Relaxed structures from a DFT study of Sr on Hf's site in HfO2 (Pca21)

They can include metastable forms and reference structures, such as a clean host or a free molecule. Learned potentials proposed many of the starting structures, and made any amorphous part.

A periodic cell (Hf47O96Sr, charge -2), relaxed in r2SCAN:
144
Lattice="-5.2462 -10.0603 5.0588 -5.2462 5.0301 -10.1176 5.2462 -5.0301 -10.1176" pbc="T T T"
Sr -0.095 -1.232 -17.676
O -1.39 -4.816 -16.453
O -1.466 0.289 -16.335
O -0.749 -2.18 -15.532
Hf -2.45 -6.188 -15.189
Hf 0.187 -3.863 -15.143
Hf -2.45 -1.155 -15.141
O -3.841 -5.219 -13.915
O -1.227 -4.816 -13.898
O -3.859 -0.185 -13.911
O -1.217 0.214 -13.864
O -1.918 -7.169 -13.367
O -4.557 -2.867 -13.355
O -4.565 -7.877 -13.336
O 0.697 -2.906 -13.284
O -1.998 -2.097 -13.193
Hf -2.784 1.171 -12.65
Hf -2.77 -8.858 -12.626
Hf -5.42 -6.194 -12.633
Hf -0.168 -6.195 -12.643
Hf -2.803 -3.853 -12.63
Hf 2.467 -3.863 -12.631
Hf -0.171 -1.182 -12.645
O -1.344 -9.837 -11.389
O -4.04 -5.191 -11.383
O 1.222 -5.221 -11.381
O 3.866 -4.854 -11.423
O -1.399 -4.822 -11.378
O -4.006 -0.212 -11.403
O -1.386 0.211 -11.364
O -3.872 -10.117 -11.27
O -3.304 2.173 -10.863
O -3.342 -7.797 -10.832
O -5.934 -7.156 -10.793
O -0.703 -7.181 -10.823
O -3.319 -2.894 -10.774
O 1.95 -2.881 -10.796
O -5.935 -2.161 -10.827
O -0.661 -2.158 -10.786
Hf -2.457 -11.204 -10.132
Hf -5.079 -8.882 -10.109
Hf 0.173 -8.886 -10.126
Hf -2.455 -6.174 -10.109
Hf 2.798 -6.198 -10.114
Hf -5.093 -3.855 -10.101
Hf 0.181 -3.868 -10.106
Hf -2.433 -1.193 -10.14
Hf -5.057 1.147 -10.145
O -1.241 -9.868 -8.858
O 3.883 -4.687 -8.944
O -3.832 -0.366 -8.873
O -6.468 0.151 -8.883
O -1.22 0.187 -8.85
O -3.855 -10.276 -8.808
O 1.352 -5.266 -8.849
O -3.856 -5.236 -8.849
O -6.477 -4.834 -8.846
O -1.228 -4.823 -8.843
O 3.18 -7.289 -8.426
O -4.457 1.916 -8.417
O -1.934 -12.226 -8.288
O -4.553 -7.901 -8.272
O 0.62 -7.945 -8.271
O -7.174 -7.183 -8.291
O -1.95 -7.183 -8.283
O 0.708 -2.875 -8.293
O -7.172 -2.175 -8.303
O -1.911 -2.18 -8.284
O -4.578 -2.916 -8.245
Hf -0.183 -11.236 -7.586
Hf -2.799 -8.895 -7.58
Hf 2.435 -8.896 -7.603
Hf -5.421 -6.2 -7.589
Hf -0.174 -6.21 -7.589
Hf -8.054 -3.854 -7.587
Hf -2.797 -3.861 -7.587
Hf 2.47 -3.881 -7.594
Hf -5.406 -1.17 -7.604
Hf -0.164 -1.186 -7.59
Hf -2.797 1.129 -7.621
O -4.024 -10.265 -6.305
O 1.207 -10.261 -6.322
O -1.407 -9.866 -6.32
O -9.276 -5.228 -6.338
O -4.027 -5.236 -6.319
O 1.205 -5.218 -6.329
O -6.652 -4.822 -6.321
O -1.412 -4.84 -6.324
O -4.002 -0.213 -6.331
O -1.385 0.187 -6.317
O -0.698 -12.217 -5.755
O -3.314 -7.908 -5.752
O 1.914 -7.883 -5.778
O -5.923 -7.183 -5.762
O -3.309 -2.878 -5.757
O -8.574 -2.83 -5.799
O 1.899 -2.838 -5.753
O -0.702 -2.167 -5.773
O -5.938 -2.148 -5.757
O -3.357 2.196 -5.812
O -0.702 -7.189 -5.749
Hf -5.077 -8.893 -5.061
Hf 0.178 -8.886 -5.065
Hf -7.689 -6.193 -5.059
Hf -2.453 -6.2 -5.06
Hf -5.073 -3.852 -5.066
Hf 0.176 -3.856 -5.067
Hf -2.446 -1.171 -5.068
Hf 0.167 -13.926 -5.037
Hf -2.449 -11.239 -5.039
O -8.95 -5.068 -3.877
O -3.848 -10.252 -3.792
O -1.218 -9.85 -3.793
O -3.825 -5.22 -3.794
O -6.404 -4.841 -3.79
O -1.216 -4.836 -3.806
O -3.832 -0.203 -3.788
O -1.22 0.193 -3.81
O -1.921 -2.167 -3.251
O -1.953 -12.166 -3.176
O -4.55 -7.9 -3.236
O -7.178 -7.185 -3.231
O -1.932 -7.189 -3.229
O -4.552 -2.856 -3.25
O 0.698 -2.872 -3.24
Hf -2.794 -8.891 -2.532
Hf -5.408 -6.201 -2.532
Hf -0.173 -6.196 -2.541
Hf -2.796 -3.852 -2.534
Hf -0.167 -1.173 -2.537
O -4.028 -10.252 -1.272
O -1.411 -9.843 -1.257
O -4.012 -5.24 -1.267
O -1.415 -4.852 -1.29
O -3.358 -2.858 -0.753
O -3.323 -7.902 -0.709
O -5.953 -7.189 -0.707
O -0.696 -2.18 -0.724
Hf -2.456 -11.231 -0.005
Hf -5.083 -8.889 -0.012
Hf -2.451 -6.201 -0.008
O -3.849 -10.251 1.255
O -3.857 -5.24 1.254
O -4.562 -7.897 1.814
